Relaxed structures: LaPtSbO6

Films of LaPtSbO6 with (11-20) faces were cut to different thicknesses. Each has the bulk's composition, and bare surfaces. Indices refer to the conventional cell of the ordered crystal (P312). The in-plane lattice was held at the bulk's, and all atoms relaxed.

The (11-20) surface of LaPtSbO6 (P312), 5.3 Å film, relaxed in HSE06:
18
Lattice="5.2033 0 0 0 9.1003 0 0 0 17.5551" pbc="T T F"
O 0.813 6.512 6.478
O 1.539 3.009 6.883
O 0.927 0.228 7.328
Sb 1.882 7.613 7.531
Pt 2.394 1.517 7.604
La 0.363 4.628 7.834
O 3.396 8.799 7.77
O 2.941 5.897 8.022
O 3.941 2.748 8.198
O 1.262 7.299 9.357
O 2.262 1.347 9.533
La 4.84 0.078 9.721
O 1.807 4.249 9.785
Sb 3.321 3.063 10.024
Pt 2.809 6.067 9.951
O 4.276 4.778 10.227
O 3.664 7.559 10.672
O 4.39 1.962 11.077

The (11-20) surface of LaPtSbO6 (P312), 5.3 Å film, relaxed in PBEsol:
18
Lattice="5.165 0 0 0 9.1331 0 0 0 17.5551" pbc="T T F"
O 0.638 6.552 6.508
O 1.531 2.989 6.82
O 0.848 0.26 7.371
Sb 1.805 7.64 7.515
Pt 2.338 1.537 7.651
La 0.378 4.631 7.826
O 3.344 8.869 7.766
O 2.812 5.851 7.942
O 3.914 2.77 8.166
O 1.251 7.336 9.389
O 2.353 1.285 9.613
La 4.787 0.065 9.729
O 1.821 4.302 9.789
Pt 2.827 6.103 9.904
Sb 3.36 3.074 10.04
O 4.317 4.827 10.184
O 3.634 7.555 10.735
O 4.527 1.985 11.048

The (11-20) surface of LaPtSbO6 (P312), 5.3 Å film, relaxed in r2SCAN:
18
Lattice="5.2136 0 0 0 9.1347 0 0 0 17.5551" pbc="T T F"
O 0.734 6.558 6.477
O 1.555 3.011 6.848
O 0.897 0.242 7.345
Sb 1.857 7.643 7.513
Pt 2.382 1.53 7.629
La 0.363 4.648 7.827
O 3.387 8.831 7.774
O 2.888 5.885 7.969
O 3.963 2.758 8.2
O 1.251 7.325 9.355
O 2.326 1.318 9.586
La 4.85 0.08 9.728
O 1.827 4.263 9.781
Pt 2.831 6.098 9.926
Sb 3.357 3.075 10.042
O 4.317 4.809 10.21
O 3.659 7.578 10.707
O 4.48 1.991 11.078

The (11-20) surface of LaPtSbO6 (P312), 7.9 Å film, relaxed in HSE06:
27
Lattice="5.2033 0 0 0 9.1003 0 0 0 20.1916" pbc="T T F"
O 1.444 6.275 6.523
O 1.647 0.026 6.619
O 1.525 2.923 6.795
La 0.21 4.494 7.396
Pt 2.577 1.46 7.522
Sb 2.405 7.551 7.503
O 3.694 8.971 8.115
O 3.595 6.191 8.335
O 3.71 2.849 8.5
O 1.567 1.672 9.129
O 1.461 7.504 9.221
O 1.487 4.602 9.421
La 0 0.042 10.096
Sb 2.602 3.12 10.096
Pt 2.602 6.105 10.096
O 3.716 4.602 10.771
O 3.742 7.504 10.971
O 3.637 1.672 11.063
O 1.494 2.849 11.692
O 1.608 6.191 11.856
O 1.509 8.971 12.076
Pt 2.627 1.46 12.67
Sb 2.799 7.551 12.688
La 4.994 4.494 12.796
O 3.678 2.923 13.396
O 3.556 0.026 13.572
O 3.759 6.275 13.669

The (11-20) surface of LaPtSbO6 (P312), 7.9 Å film, relaxed in PBEsol:
27
Lattice="5.165 0 0 0 9.1331 0 0 0 20.1916" pbc="T T F"
O 1.692 0.043 6.533
O 1.387 6.277 6.518
O 1.517 2.93 6.812
La 0.19 4.489 7.4
Pt 2.568 1.441 7.52
Sb 2.407 7.557 7.467
O 3.704 9.017 8.115
O 3.598 6.191 8.342
O 3.707 2.837 8.489
O 1.532 1.699 9.125
O 1.45 7.56 9.209
O 1.458 4.648 9.417
La 0 0.061 10.096
Sb 2.583 3.147 10.096
Pt 2.583 6.148 10.096
O 3.707 4.648 10.775
O 3.715 7.56 10.982
O 3.633 1.699 11.067
O 1.458 2.837 11.703
O 1.567 6.191 11.85
O 1.461 9.017 12.076
Pt 2.597 1.441 12.671
Sb 2.758 7.557 12.724
La 4.975 4.489 12.792
O 3.648 2.93 13.379
O 3.473 0.043 13.658
O 3.778 6.277 13.674

The (11-20) surface of LaPtSbO6 (P312), 7.9 Å film, relaxed in r2SCAN:
27
Lattice="5.2136 0 0 0 9.1347 0 0 0 20.1916" pbc="T T F"
O 1.428 6.294 6.518
O 1.663 0.03 6.588
O 1.543 2.939 6.79
La 0.191 4.499 7.389
Pt 2.594 1.456 7.515
Sb 2.419 7.57 7.483
O 3.72 8.999 8.108
O 3.616 6.205 8.329
O 3.74 2.85 8.508
O 1.565 1.695 9.126
O 1.465 7.548 9.209
O 1.484 4.625 9.416
La 0 0.057 10.096
Sb 2.607 3.139 10.096
Pt 2.607 6.137 10.096
O 3.73 4.625 10.776
O 3.749 7.548 10.983
O 3.649 1.695 11.065
O 1.473 2.85 11.684
O 1.598 6.205 11.863
O 1.494 8.999 12.083
Pt 2.62 1.456 12.677
Sb 2.795 7.57 12.709
La 5.022 4.499 12.802
O 3.67 2.939 13.401
O 3.551 0.03 13.604
O 3.785 6.294 13.674

The (11-20) surface of LaPtSbO6 (P312), 10.5 Å film, relaxed in HSE06:
36
Lattice="5.2033 0 0 0 9.1003 0 0 0 22.8281" pbc="T T F"
O 1.505 6.235 6.532
O 1.576 9.094 6.675
O 1.467 2.888 6.773
La 0.213 4.488 7.417
Pt 2.529 1.453 7.513
Sb 2.402 7.535 7.53
O 3.676 8.976 8.09
O 3.7 2.863 8.425
O 3.648 6.226 8.39
O 1.57 1.67 9.159
O 1.47 7.489 9.249
O 1.545 4.577 9.408
La 5.095 0.01 10.056
Sb 2.681 3.098 10.079
Pt 2.62 6.099 10.125
O 3.741 4.593 10.821
O 3.679 1.677 11.037
O 3.668 7.484 11.117
O 1.535 2.934 11.711
O 1.525 6.227 11.791
O 1.462 0.043 12.007
Pt 2.584 1.549 12.703
Sb 2.522 7.648 12.749
La 0.108 4.56 12.772
O 3.658 0.027 13.42
O 3.733 2.939 13.579
O 3.634 6.22 13.669
O 1.555 1.676 14.438
O 1.503 7.413 14.403
O 1.528 4.425 14.738
Sb 2.801 2.985 15.298
Pt 2.675 6.003 15.315
La 4.99 9.038 15.411
O 3.736 7.438 16.055
O 3.628 4.544 16.153
O 3.698 1.685 16.296

The (11-20) surface of LaPtSbO6 (P312), 10.5 Å film, relaxed in PBEsol:
36
Lattice="5.165 0 0 0 9.1331 0 0 0 22.8281" pbc="T T F"
O 1.44 6.232 6.51
O 1.632 0.009 6.57
O 1.459 2.887 6.798
La 0.192 4.48 7.415
Pt 2.521 1.425 7.518
Sb 2.406 7.533 7.477
O 3.686 9.01 8.09
O 3.696 2.84 8.424
O 3.646 6.206 8.369
O 1.539 1.688 9.166
O 1.458 7.544 9.219
O 1.513 4.616 9.396
La 5.067 0.034 10.055
Sb 2.659 3.122 10.086
Pt 2.601 6.138 10.104
O 3.728 4.641 10.824
O 3.675 1.698 11.066
O 3.663 7.527 11.089
O 1.502 2.96 11.739
O 1.49 6.265 11.762
O 1.437 0.075 12.004
Pt 2.564 1.572 12.724
Sb 2.506 7.689 12.742
La 0.099 4.601 12.773
O 3.652 0.049 13.432
O 3.707 2.977 13.609
O 3.626 6.255 13.662
O 1.469 7.407 14.404
O 1.519 1.64 14.459
O 1.479 4.443 14.738
Pt 2.644 5.992 15.31
Sb 2.759 2.967 15.351
La 4.973 9.047 15.413
O 3.706 7.453 16.03
O 3.725 1.666 16.318
O 3.533 4.575 16.258

The (11-20) surface of LaPtSbO6 (P312), 10.5 Å film, relaxed in r2SCAN:
36
Lattice="5.2136 0 0 0 9.1347 0 0 0 22.8281" pbc="T T F"
O 1.495 6.249 6.515
O 1.589 9.128 6.638
O 1.475 2.899 6.77
La 0.194 4.497 7.408
Pt 2.539 1.446 7.506
Sb 2.419 7.551 7.5
O 3.699 9.002 8.076
O 3.725 2.863 8.43
O 3.672 6.236 8.371
O 1.569 1.687 9.163
O 1.477 7.53 9.227
O 1.543 4.597 9.399
La 5.111 0.023 10.049
Sb 2.686 3.115 10.08
Pt 2.629 6.128 10.115
O 3.757 4.615 10.823
O 3.696 1.694 11.045
O 3.688 7.52 11.115
O 1.526 2.952 11.713
O 1.518 6.262 11.783
O 1.457 0.048 12.005
Pt 2.585 1.561 12.713
Sb 2.527 7.683 12.748
La 0.103 4.59 12.779
O 3.671 0.029 13.43
O 3.737 2.963 13.601
O 3.645 6.254 13.665
O 1.489 7.431 14.398
O 1.542 1.668 14.457
O 1.514 4.434 14.752
Sb 2.794 2.984 15.328
Pt 2.675 6.013 15.322
La 5.02 9.064 15.42
O 3.739 7.466 16.058
O 3.625 4.561 16.19
O 3.719 1.681 16.313
